Relaxed structures: amorphous SiO2/HfO2 with an oxide layer of 75% P and 25% Mg

Each slab has the added oxide between SiO2 below and HfO2 above. Learned potentials melted, quenched and relaxed it. DFT then relaxed only its middle, for up to 12 steps.

A slab (Hf24Mg2O113P6Si24), relaxed in r2SCAN:
169
Lattice="10.5 0 0 0 10.5 0 0 0 30" pbc="T T F"
O 10.183 8.895 5.237
O 0.717 1.18 5.46
O 9.416 6.224 5.508
O 10.373 3.712 5.585
O 7.665 4.291 5.857
Si 0.645 10.102 5.932
O 4.187 0.811 5.954
O 5.076 3.48 6
Si 9.2 7.764 6.003
O 2.51 2.918 6.136
O 7.568 8.087 6.056
O 2.205 9.547 6.087
Si 9.216 4.729 6.161
Si 0.905 2.618 6.262
O 4.89 8.663 6.41
Si 3.995 2.358 6.528
Si 6.223 4.49 6.605
O 5.842 6.102 6.567
Si 3.746 9.859 6.628
Si 6.169 7.696 6.865
O 10.27 10.38 7.265
O 9.73 7.758 7.537
O 9.373 4.705 7.791
O 0.59 2.769 7.882
O 4.166 2.169 8.149
O 6.368 3.982 8.133
O 3.679 10.112 8.248
Si 9.988 9.17 8.279
O 6.127 0.39 8.43
O 6.428 7.874 8.489
Si 10.389 3.931 8.804
Si 4.596 0.791 8.911
O 0.977 9.071 8.899
O 8.571 9.499 8.956
O 0.926 5.03 9.367
Si 7.188 10.1 9.472
Si 6.359 4.487 9.694
O 6.966 5.989 10.037
Si 6.246 7.46 10.009
O 9.699 3.306 10.148
O 4.83 4.515 10.204
O 7.598 0.766 10.488
O 4.6 1.019 10.492
O 1.885 7.23 10.451
Si 1.266 8.751 10.491
O 7.173 3.451 10.634
O 6.729 8.925 10.563
Si 1.403 5.735 10.744
O 4.815 7.332 10.732
O 2.489 9.708 11.018
Si 8.618 3.299 11.358
O 2.521 4.771 11.387
O 0.056 9.01 11.497
Si 4.077 4.494 11.641
O 0.249 5.874 11.854
Si 4.735 1.478 12.035
Si 7.641 0.761 12.082
O 4.301 3.007 12.233
O 8.747 1.939 12.297
O 8.712 4.49 12.448
Si 4.711 7.265 12.363
O 6.208 1.202 12.648
Si 2.812 9.646 12.601
O 4.604 5.667 12.661
O 8.596 7.139 12.685
O 8.11 9.807 12.732
O 3.803 0.456 12.883
Si 9.522 5.816 12.852
O 3.495 8.182 12.859
O 6.092 7.876 12.999
Si 7.616 8.287 13.232
Mg 10.292 9.888 13.245
O 1.675 10.003 13.674
O 10.089 5.716 14.39
O 7.961 8.333 14.834
Mg 3.185 0.646 14.863
O 3.759 2.62 14.947
O 4.307 9.459 15.113
O 9.014 0.017 15.157
P 8.051 9.579 15.8
O 5.111 4.66 15.943
P 9.748 5.924 15.916
O 8.234 5.941 16.03
O 6.532 9.978 15.97
P 4.42 3.307 16.097
P 5.201 9.001 16.213
O 10.314 7.3 16.317
O 5.734 7.564 16.254
O 2.147 0.688 16.411
O 5.594 2.261 16.501
O 10.395 4.815 16.734
Hf 6.543 5.817 17.184
O 8.417 9.122 17.232
O 3.492 3.388 17.34
O 7.307 3.879 17.381
O 4.568 9.298 17.557
P 1.487 0.827 17.725
P 6.618 2.562 17.68
O 7.5 1.37 17.801
O 0.764 2.175 17.878
O 0.54 10.116 17.945
Hf 10.186 8.347 18.103
Hf 0.385 4.062 18.643
O 5.103 5.591 18.697
O 2.53 0.692 18.904
O 5.684 2.845 18.901
O 7.443 6.486 18.861
O 0.198 6.652 18.995
Hf 3.925 4.072 19.201
O 2.12 4.957 19.16
O 5.754 0.303 19.33
Hf 7.786 10.304 19.413
Hf 4.11 9.535 19.528
O 9.143 1.153 19.656
O 9.243 4.358 19.684
O 8.965 8.522 19.705
O 2.59 8.188 19.807
O 5.502 8.315 20.206
O 0.732 2.953 20.438
Hf 9.069 6.373 20.376
Hf 5.788 6.461 20.461
Hf 2.059 6.496 20.595
O 3.838 2.765 20.683
Hf 2.005 1.443 20.833
Hf 5.671 1.692 20.803
Hf 9.15 2.531 20.97
O 3.916 5.61 21.015
O 7.238 2.875 21.057
O 3.847 0.22 21.189
O 7.272 0.178 21.265
O 0.58 0.275 21.297
O 7.419 5.694 21.286
O 0.335 5.759 21.294
O 2.149 1.504 22.862
O 5.649 1.502 22.863
O 9.155 1.507 22.864
O 2.148 6.754 22.861
O 5.652 6.751 22.858
O 9.16 6.756 22.861
O 2.146 4.227 23.059
O 5.648 4.224 23.055
O 9.149 4.227 23.055
O 2.151 9.477 23.062
O 5.649 9.474 23.056
O 9.152 9.477 23.061
Hf 0.401 0.092 23.348
Hf 3.899 0.09 23.347
Hf 7.399 0.089 23.348
Hf 0.398 5.344 23.345
Hf 3.897 5.339 23.341
Hf 7.398 5.339 23.343
Hf 2.145 2.754 24.448
Hf 5.646 2.753 24.447
Hf 9.149 2.756 24.448
Hf 2.15 8.003 24.447
Hf 5.649 8.001 24.445
Hf 9.152 8.005 24.449
O 0.399 1.462 24.82
O 3.897 1.457 24.82
O 7.395 1.458 24.819
O 0.399 6.71 24.821
O 3.9 6.705 24.814
O 7.4 6.707 24.814
O 0.395 3.904 24.874
O 3.898 3.899 24.869
O 7.397 3.9 24.87
O 3.901 9.147 24.872
O 7.398 9.149 24.873
O 0.401 9.153 24.878

A slab (Hf24Mg2O113P6Si24), relaxed in r2SCAN:
169
Lattice="10.5 0 0 0 10.5 0 0 0 30" pbc="T T F"
O 1.71 0.561 5.312
O 2.025 3.406 5.44
O 2.77 6.049 5.702
O 9.518 6.581 5.692
O 8.828 3.955 5.751
O 4.935 7.755 5.815
O 2.35 8.626 5.82
O 10.242 9.147 5.786
Si 1.447 2 6.033
O 10.325 1.927 6.156
Si 1.227 9.735 6.155
O 7.623 1.511 6.261
Si 3.375 7.465 6.27
Si 2.111 4.739 6.416
O 7.717 8.217 6.367
Si 8.882 2.516 6.528
Si 9.522 5.212 6.534
Si 9.323 7.994 6.474
Si 6.15 8.318 6.786
O 0.576 4.932 6.914
O 5.924 9.937 6.879
Si 6.875 0.625 7.427
O 2.175 1.933 7.49
O 3.033 4.495 7.711
O 1.116 10.161 7.745
O 8.635 5.38 7.902
O 3.365 7.484 7.896
O 9.944 7.774 7.98
O 8.842 2.826 8.125
O 5.944 7.46 8.166
O 8.086 10.448 8.272
O 5.98 1.523 8.419
Si 1.67 0.915 8.643
Si 8.258 4.146 8.877
Si 4.543 7.228 8.985
O 6.67 3.954 9.1
Si 3.388 4.424 9.275
Si 10.28 8.018 9.534
O 2.802 0.32 9.62
O 0.767 1.867 9.641
Si 5.805 2.658 9.555
O 4.276 3.117 9.584
O 4.243 5.766 9.63
Si 8.459 10.275 9.82
O 9.882 9.543 9.906
O 1.297 7.841 10.143
O 2.053 4.191 10.172
O 4.603 8.289 10.187
O 8.906 4.295 10.322
O 9.41 7.037 10.495
O 7.319 9.354 10.547
O 8.574 1.177 10.603
Si 1.338 2.874 10.825
O 6.205 2.107 11.028
Si 2.69 0.431 11.249
O 2.389 1.953 11.67
Si 1.572 8.304 11.698
Si 4.379 8.746 11.705
Si 7.556 1.624 11.799
O 1.516 9.92 11.767
O 4.091 10.332 11.777
O 0.233 3.401 11.867
Si 9.246 4.03 11.873
Si 9.41 7.034 12.121
O 3.071 7.905 12.232
Si 7.218 9.207 12.17
O 8.227 2.924 12.518
O 9.204 5.497 12.606
O 8.306 8.102 12.616
O 5.746 8.536 12.598
O 7.311 0.26 12.679
O 0.405 7.616 12.65
O 6.57 6.625 14.297
O 4.907 10.13 14.543
O 9.523 9.382 14.701
Mg 0.56 8.351 14.944
O 1.737 9.88 14.898
O 6.627 4.21 15.065
Hf 5.539 8.236 15.144
O 8.164 0.881 15.354
P 6.945 5.628 15.415
O 7.242 9.03 15.472
P 8.517 9.956 15.663
O 3.847 7.104 15.822
P 4.774 0.397 15.87
O 3.32 0.984 15.916
Mg 7.549 2.567 16.006
P 1.886 0.293 16.078
O 1.034 1.558 16.148
O 5.571 1.667 16.082
O 8.26 5.807 16.128
O 0.662 6.96 16.197
O 5.951 6.373 16.567
O 9.307 3.347 16.711
O 4.134 4.654 16.735
P 4.383 6.152 16.921
O 4.99 9.761 16.9
O 8.937 9.748 17.119
O 1.231 4.84 17.387
O 1.861 10.011 17.375
P 0.78 6.305 17.541
Hf 0.458 2.897 17.607
O 6.869 3.489 17.693
Hf 4.997 3.106 17.819
Hf 8.408 4.76 18.064
O 4.167 6.606 18.321
O 9.931 6.258 18.354
O 6.874 0.827 18.509
O 4.008 1.408 18.504
O 1.601 7.17 18.537
O 10.389 1.046 18.692
O 7.078 5.915 18.869
Hf 8.509 10.368 19.039
Hf 5.258 10.316 19.155
O 9.616 3.614 19.281
O 1.659 2.894 19.415
O 3.583 9.113 19.439
Hf 1.447 9.835 19.395
O 10.051 8.966 19.527
O 4.521 3.688 19.605
O 6.903 8.987 19.61
Hf 3.237 7.221 20.221
Hf 3.419 2.251 20.331
Hf 6.897 7.116 20.346
Hf 0.068 7.151 20.346
Hf 10.4 2.176 20.425
O 1.647 0.812 20.785
O 4.903 0.815 20.82
O 8.865 0.882 20.777
O 1.684 5.959 20.835
O 5.069 6.509 20.849
O 1.635 8.461 20.795
O 8.736 6.402 20.873
O 3.404 2.116 22.494
O 6.904 2.123 22.499
O 10.398 2.12 22.488
O 3.412 7.365 22.489
O 6.919 7.371 22.493
O 10.403 7.366 22.484
O 3.409 4.837 22.689
O 6.908 4.844 22.696
O 10.408 4.838 22.685
O 3.411 10.089 22.681
O 6.909 10.093 22.688
O 10.405 10.092 22.678
Hf 1.657 0.705 22.967
Hf 5.159 0.708 22.979
Hf 8.657 0.712 22.973
Hf 1.658 5.951 22.971
Hf 5.159 5.956 22.978
Hf 8.661 5.959 22.975
Hf 3.404 3.366 24.081
Hf 6.906 3.373 24.085
Hf 10.404 3.367 24.077
Hf 3.41 8.618 24.072
Hf 6.914 8.621 24.077
Hf 10.409 8.62 24.067
O 1.649 2.071 24.442
O 1.658 7.323 24.437
O 5.164 7.324 24.448
O 8.668 7.327 24.45
O 5.152 2.074 24.455
O 8.657 2.078 24.451
O 1.656 4.514 24.505
O 5.153 4.517 24.509
O 8.658 4.521 24.506
O 1.66 9.765 24.492
O 5.159 9.765 24.501
O 8.662 9.771 24.499

A slab (Hf24Mg2O113P6Si24), relaxed in r2SCAN:
169
Lattice="10.5 0 0 0 10.5 0 0 0 30" pbc="T T F"
O 8.546 9.016 5.244
O 9.991 1.163 5.441
O 8.214 6.169 5.474
O 1.482 3.083 5.87
O 9.409 3.753 5.887
Si 7.879 7.685 6.008
Si 9.007 10.452 5.996
O 6.736 4.058 6.07
O 7.59 0.715 6.213
Si 10.462 2.546 6.23
O 2.165 5.665 6.153
O 6.249 7.796 6.163
Si 8.198 4.75 6.317
O 4.088 3.887 6.49
O 3.49 7.952 6.456
Si 2.477 4.132 6.638
O 5.176 10.099 6.679
Si 4.969 8.501 6.901
Si 5.566 3.624 7.118
Si 2.273 7.023 7.051
O 0.841 7.789 7.1
Si 6.334 0.602 7.231
O 9.816 9.944 7.321
O 5.664 2.043 7.431
O 8.616 7.689 7.445
O 10.492 2.224 7.813
Si 10.016 8.405 7.822
O 8.33 4.993 7.934
O 2.137 4.033 8.222
O 5.89 4.426 8.517
O 4.992 8.235 8.49
O 6.987 0.029 8.596
O 2.608 6.528 8.576
Si 7.31 4.896 9.198
Si 10.443 1.66 9.306
Si 2.294 5.151 9.388
O 10.491 8.357 9.379
O 0.722 0.284 9.537
O 2.68 9.167 9.541
O 8.875 1.582 9.665
Si 7.553 0.705 9.937
Si 4.175 8.584 9.857
Si 1.137 9.331 10.019
O 7.187 6.269 10.06
O 0.764 2.599 10.305
O 7.9 3.864 10.3
O 3.506 4.726 10.353
O 0.964 5.154 10.363
O 6.348 1.546 10.604
O 3.926 7.305 10.805
O 5.08 9.586 10.793
O 8.129 9.973 10.783
Si 0.764 3.824 11.327
O 1.066 9.102 11.637
Si 7.399 6.511 11.66
Si 8.263 3.793 11.89
Si 3.556 4.354 11.937
O 8.479 7.677 11.932
O 4.805 3.33 11.968
Si 5.859 2.119 12.063
O 9.867 3.67 12.139
Si 8.224 9.241 12.189
O 2.073 3.748 12.305
O 6.017 6.905 12.332
Si 4.434 7.121 12.331
Si 5.293 9.764 12.422
O 7.912 5.24 12.49
O 7.322 2.675 12.616
O 5.107 0.844 12.77
O 3.75 5.732 12.818
O 6.829 9.494 12.95
O 9.544 9.815 12.973
O 4.303 8.606 13.053
P 0.542 9.316 13.095
O 1.355 10.403 13.742
O 0.557 8.001 13.82
O 4.724 3.175 14.697
Mg 10.398 7.013 15.298
O 6.666 1.678 15.391
Mg 1.179 0.53 15.523
O 10.465 5.104 15.489
P 5.621 2.796 15.787
O 9.862 0.587 15.887
O 3.473 8.369 15.938
O 8.889 7.848 16.191
Hf 8.271 1.303 16.528
O 9.098 3.235 16.506
O 6.503 3.897 16.503
P 10.33 4.097 16.573
O 1.066 3.167 16.807
O 1.29 7.254 16.817
P 2.41 8.363 16.921
O 6.512 7.466 17.031
O 7.541 9.844 17.03
O 4.909 2.315 17.134
P 7.783 8.347 17.058
O 1.674 9.759 17.1
O 10.332 4.866 18.033
Hf 6.125 3.323 18.416
O 2.841 8.01 18.447
O 7.718 1.887 18.489
O 4.998 5.128 18.604
O 8.136 8.031 18.616
O 10.308 1.416 18.665
O 7.512 4.993 18.731
O 2.353 1.416 18.787
O 2.271 4.849 18.84
Hf 1.073 6.508 18.813
Hf 1.117 3.078 18.895
Hf 6.316 6.633 18.91
Hf 0.926 10.307 19.038
O 5.369 0.841 19.116
O 0.291 8.392 19.064
O 5.535 8.779 19.222
P 5.812 10.128 19.894
Hf 8.817 1.577 20.124
O 4.756 3.14 20.125
Hf 3.725 4.907 20.201
Hf 3.648 1.48 20.292
O 10.048 3.278 20.255
Hf 8.725 4.833 20.269
O 10.098 6.361 20.257
Hf 9.17 8.225 20.295
Hf 3.643 8.282 20.337
O 9.78 10.208 20.41
O 4.818 6.685 20.486
O 7.211 10.223 20.538
O 2.244 6.74 20.648
O 2.22 10.052 20.613
O 2.28 3.099 20.723
O 7.541 6.699 20.712
O 7.503 3.159 20.756
O 4.724 10.107 21.017
O 3.354 1.394 22.36
O 8.606 1.396 22.369
O 3.353 4.898 22.362
O 8.603 4.899 22.369
O 3.354 8.397 22.36
O 8.605 8.395 22.367
O 0.826 1.401 22.559
O 6.078 1.403 22.559
O 0.825 4.901 22.557
O 6.077 4.902 22.56
O 0.827 8.4 22.559
O 6.079 8.402 22.561
Hf 1.94 3.152 22.844
Hf 1.941 6.651 22.845
Hf 1.942 10.151 22.845
Hf 7.192 3.152 22.851
Hf 7.193 6.652 22.853
Hf 7.194 10.152 22.852
Hf 4.605 1.4 23.945
Hf 4.605 4.901 23.946
Hf 4.605 8.401 23.947
Hf 9.858 1.4 23.952
Hf 9.858 4.9 23.951
Hf 9.858 8.4 23.951
O 3.31 3.149 24.315
O 8.562 3.152 24.324
O 3.312 6.652 24.316
O 8.563 6.652 24.327
O 3.312 10.149 24.318
O 8.564 10.148 24.326
O 0.503 3.152 24.373
O 5.752 3.151 24.373
O 0.505 6.65 24.371
O 5.752 6.651 24.374
O 0.504 10.152 24.372
O 5.752 10.153 24.373

A slab (Hf24Mg2O113P6Si24), relaxed in r2SCAN:
169
Lattice="10.5 0 0 0 10.5 0 0 0 30" pbc="T T F"
O 1.194 2.421 5.329
O 9.444 0.815 5.689
O 1.853 4.984 5.712
O 3.773 2.955 5.754
O 1.628 7.661 5.807
Si 2.246 3.444 6.047
O 3.962 6.274 6.033
O 5.391 8.342 5.963
O 7.312 9.922 5.988
O 5.031 0.62 6.103
O 1.341 10.381 6.108
Si 0.433 1.247 6.151
O 9.752 8.802 6.278
Si 2.404 6.354 6.402
O 6.418 5.698 6.534
Si 0.856 8.887 6.545
Si 8.786 10.09 6.541
Si 5.823 9.786 6.577
Si 4.861 2.137 6.662
O 6.269 3.005 6.673
Si 5.295 6.881 6.677
Si 6.443 4.4 7.526
O 2.088 3.343 7.646
O 0.125 1.775 7.654
O 2.34 6.485 8.031
O 1.108 8.76 8.143
O 4.353 1.982 8.213
O 5.719 9.681 8.205
O 8.699 10.322 8.156
O 5.27 7.155 8.279
O 5.158 4.375 8.522
Si 0.986 2.712 8.634
O 7.704 4.504 8.557
Si 1.553 7.498 9.045
Si 5.941 8.342 9.134
O 0.121 3.906 9.282
O 7.528 8.213 9.297
Si 4.449 3.182 9.374
O 0.232 6.67 9.44
Si 8.283 9.668 9.601
O 1.247 1.766 9.999
O 3.069 3.862 9.967
Mg 5.386 0.7 10.056
Si 7.769 4.652 10.16
Si 0.12 5.254 10.176
O 7.23 0.118 10.333
O 2.464 7.978 10.286
O 3.623 10.476 10.435
O 5.114 8.381 10.495
O 9.589 9.21 10.454
O 5.148 2.521 10.6
O 6.617 5.683 10.667
O 7.548 3.183 10.766
O 9.139 5.229 10.819
Si 3.611 8.985 10.882
O 1.371 5.252 11.227
Si 2.882 4.688 11.325
Si 0.571 1.34 11.413
O 9.485 1.645 11.383
O 4.133 5.679 11.579
Si 8.115 2.245 11.911
Si 5.688 5.817 11.952
Si 10.057 9.129 12.018
O 0.716 10.343 12.013
O 3.733 8.772 12.52
O 1.013 2.353 12.661
O 0.039 7.778 12.688
O 7.194 1.267 12.799
O 2.881 3.906 12.779
O 5.903 7.153 12.811
O 8.706 9.574 12.85
O 6.243 4.629 13.001
O 8.454 3.383 13.148
Si 5.062 8.417 13.33
P 1.594 3.474 13.54
Si 7.531 10.367 13.551
O 6.097 9.596 13.671
P 7.572 4.463 13.774
O 0.664 4.601 13.858
O 8.313 5.708 14.045
Mg 10.193 6.365 13.954
O 2.113 2.832 14.833
O 4.434 7.884 14.776
O 8.063 0.168 15.065
O 6.98 3.843 15.123
O 2.422 8.833 16.018
O 10.066 6.613 16.105
P 3.77 8.136 16.111
O 0.606 1.048 16.377
O 5.995 1.971 16.378
P 7.088 3.032 16.434
O 3.358 6.647 16.51
O 10.059 9.079 16.471
O 8.478 2.432 16.633
Hf 8.992 0.435 16.728
Hf 2.062 2.46 16.783
O 4.715 8.866 17.043
O 3.216 4.214 17.077
P 9.696 7.667 17.088
O 3.18 0.873 17.302
Hf 1.426 9.992 17.374
O 6.892 4.057 17.561
O 8.211 7.68 17.554
Hf 5.321 0.522 17.714
P 3.305 5.592 17.69
O 7.28 10.335 17.775
O 4.627 5.859 18.407
O 0.053 7.681 18.414
O 10.228 0.067 18.534
O 1.082 2.802 18.454
O 2.088 5.885 18.563
O 5.504 1.984 18.999
Hf 7.13 8.595 19.053
O 2.117 9.496 19.21
Hf 7.726 4.135 19.385
O 5.328 9.722 19.406
O 9.144 5.451 19.473
O 8.76 2.581 19.773
Hf 0.502 5.984 19.89
Hf 0.184 2.434 20.145
O 8.56 9.124 20.16
Hf 0.014 9.416 20.193
O 6.377 7.281 20.425
Hf 4.483 2.664 20.52
O 3.58 4.35 20.486
Hf 4.697 6.059 20.452
Hf 3.675 9.522 20.497
O 3.532 0.978 20.817
O 0.868 4.211 20.818
O 6.267 4.201 20.765
O 3.56 7.561 20.799
O 0.784 0.676 20.899
O 0.837 7.666 20.874
O 5.067 2.449 22.48
O 10.317 2.45 22.478
O 5.066 5.951 22.479
O 10.316 5.952 22.477
O 5.066 9.449 22.477
O 10.316 9.452 22.477
O 2.345 2.443 22.674
O 7.594 2.444 22.675
O 2.344 5.941 22.674
O 7.595 5.942 22.676
O 2.344 9.443 22.674
O 7.594 9.443 22.673
Hf 1.231 0.693 22.963
Hf 6.481 0.692 22.962
Hf 1.232 4.193 22.962
Hf 6.482 4.194 22.963
Hf 1.232 7.693 22.96
Hf 6.482 7.693 22.962
Hf 3.817 2.442 24.064
Hf 9.068 2.443 24.064
Hf 3.817 5.942 24.063
Hf 9.068 5.943 24.062
Hf 3.817 9.441 24.062
Hf 9.067 9.443 24.063
O 5.113 0.694 24.434
O 10.363 0.698 24.436
O 5.112 4.197 24.435
O 10.363 4.198 24.432
O 5.112 7.697 24.435
O 10.363 7.698 24.433
O 2.672 0.692 24.488
O 7.922 0.693 24.487
O 2.671 4.191 24.489
O 7.922 4.193 24.491
O 2.672 7.691 24.486
O 7.923 7.693 24.488

A slab (Hf24Mg2O113P6Si24), relaxed in r2SCAN:
169
Lattice="10.5 0 0 0 10.5 0 0 0 30" pbc="T T F"
O 4.05 3.231 5.391
O 6.595 4.036 5.463
O 1.349 4.02 5.643
O 7.47 6.649 5.654
O 6.12 1.372 5.8
O 5.039 7.69 5.809
O 3.249 5.728 5.873
Si 5.555 2.891 5.975
O 6.96 9.418 6.01
Si 2.902 4.169 6.123
O 9.084 4.483 6.062
Si 7.578 5.099 6.227
Si 6.583 7.89 6.29
O 8.576 0.774 6.482
Si 0.034 3.964 6.627
Si 3.808 7.034 6.637
Si 7.029 0.372 6.736
O 2.605 8.134 6.747
O 0.008 2.388 7.015
O 0.534 10.145 6.979
Si 9.966 0.881 7.292
O 5.448 2.96 7.582
Si 1.488 8.949 7.633
O 2.979 3.756 7.714
O 0.316 5.029 7.819
O 6.995 5.216 7.763
O 6.71 7.757 7.914
O 4.504 6.445 8.011
O 0.514 7.755 8.189
O 6.599 0.377 8.361
Si 4.164 3.02 8.539
Si 6.077 6.374 8.481
O 2.411 9.719 8.719
O 9.461 0.794 8.821
Si 0.559 6.25 8.83
O 3.743 1.508 8.947
Si 2.567 0.586 9.616
O 1.968 6.117 9.607
O 4.327 3.951 9.818
O 9.82 6.132 9.849
O 1.145 1.255 9.857
Si 6.919 0.323 9.989
O 5.949 6.099 10.07
Si 10.025 0.759 10.409
O 6.119 1.674 10.588
O 8.342 0.341 10.718
O 6.171 9.477 10.691
Si 4.906 5.074 10.79
O 3.246 0.246 11.119
Si 2.136 6.333 11.201
O 0.171 9.878 11.175
Si 9.824 5.763 11.411
O 3.656 5.842 11.499
O 10.041 1.958 11.602
O 1.823 7.878 11.59
O 9.042 4.403 11.706
O 5.795 4.151 11.781
Si 6.28 2.629 11.857
O 0.88 5.564 11.919
O 9.004 7.03 12.005
Si 6.216 8.995 12.238
Si 0.916 9.027 12.294
Si 9.184 2.975 12.494
O 7.643 2.479 12.647
Si 3.438 10.349 12.636
O 6.11 7.39 12.761
O 7.704 9.322 12.83
O 4.869 9.659 12.929
O 5.303 1.985 13.073
Si 8.817 8.162 13.124
O 2.085 9.703 13.25
O 10.309 8.664 13.451
O 3.646 3.678 13.793
O 3.281 1.105 13.851
O 9.525 3.234 14.043
O 6.73 5.282 14.032
P 4.256 2.308 14.106
P 6.672 6.767 14.12
O 3.587 6.216 14.161
O 8.108 7.363 14.369
P 3.058 4.936 14.739
O 1.601 4.666 14.772
Mg 7.832 4.011 15.044
O 5.875 7.313 15.291
Mg 0.273 3.445 15.428
O 4.651 2.163 15.554
O 1.973 7.315 15.706
O 3.865 9.309 15.809
Hf 2.527 0.217 15.925
O 9.124 5.202 15.899
O 1.571 1.984 16.037
O 3.786 4.807 16.082
Hf 4.032 7.382 16.058
O 0.915 9.542 16.23
O 7.547 2.538 16.378
O 10.103 7.461 16.462
P 1.042 8.064 16.605
O 6.306 4.75 16.948
P 9.648 6.014 17.042
O 9.947 2.63 17.191
Hf 4.889 3.378 17.306
P 8.45 2.436 17.571
O 0.25 5.312 17.756
O 2.811 0.602 17.889
O 8.534 6.526 18.033
O 4.224 7.242 18.021
O 1.532 7.917 18.035
Hf 1.334 2.172 18.105
O 2.99 3.434 18.074
O 8.283 1.118 18.31
O 5.216 1.83 18.524
O 8.227 3.702 18.538
Hf 6.782 5.329 18.752
O 5.046 4.484 19.248
O 0.462 0.887 19.265
Hf 4.066 0.646 19.539
O 6.523 7.169 19.545
O 1.03 3.611 19.646
O 5.244 9.608 19.627
O 10.235 8.816 19.756
Hf 3.135 4.102 19.937
Hf 4.64 7.82 19.867
Hf 9.248 0.443 20.013
Hf 8.684 7.515 20.023
Hf 1.319 7.638 19.995
Hf 9.691 4.17 20.093
O 10.434 6.191 20.234
O 2.825 6.067 20.446
O 3.078 2.183 20.529
O 8.064 5.505 20.502
O 2.802 9.018 20.453
O 8.751 2.335 20.604
O 7.994 9.345 20.555
O 9.434 7.545 22.149
O 4.19 0.549 22.161
O 9.438 0.549 22.154
O 4.187 4.045 22.161
O 9.437 4.046 22.156
O 4.185 7.543 22.155
O 1.653 7.546 22.344
O 6.905 7.545 22.344
O 1.66 0.548 22.355
O 6.907 0.544 22.351
O 1.657 4.046 22.355
O 6.906 4.043 22.354
Hf 2.774 2.298 22.645
Hf 8.023 2.295 22.638
Hf 2.771 5.798 22.639
Hf 8.021 5.795 22.633
Hf 2.771 9.295 22.637
Hf 8.021 9.294 22.631
Hf 0.184 0.545 23.742
Hf 5.435 0.542 23.746
Hf 0.182 4.046 23.744
Hf 5.435 4.044 23.746
Hf 0.182 7.545 23.736
Hf 5.434 7.543 23.739
O 4.136 2.298 24.125
O 9.385 2.298 24.116
O 4.135 5.798 24.116
O 9.384 5.801 24.112
O 4.137 9.294 24.111
O 9.386 9.296 24.106
O 1.328 2.296 24.169
O 6.579 2.292 24.165
O 1.326 5.798 24.163
O 6.579 5.796 24.161
O 1.328 9.293 24.161
O 6.58 9.291 24.161
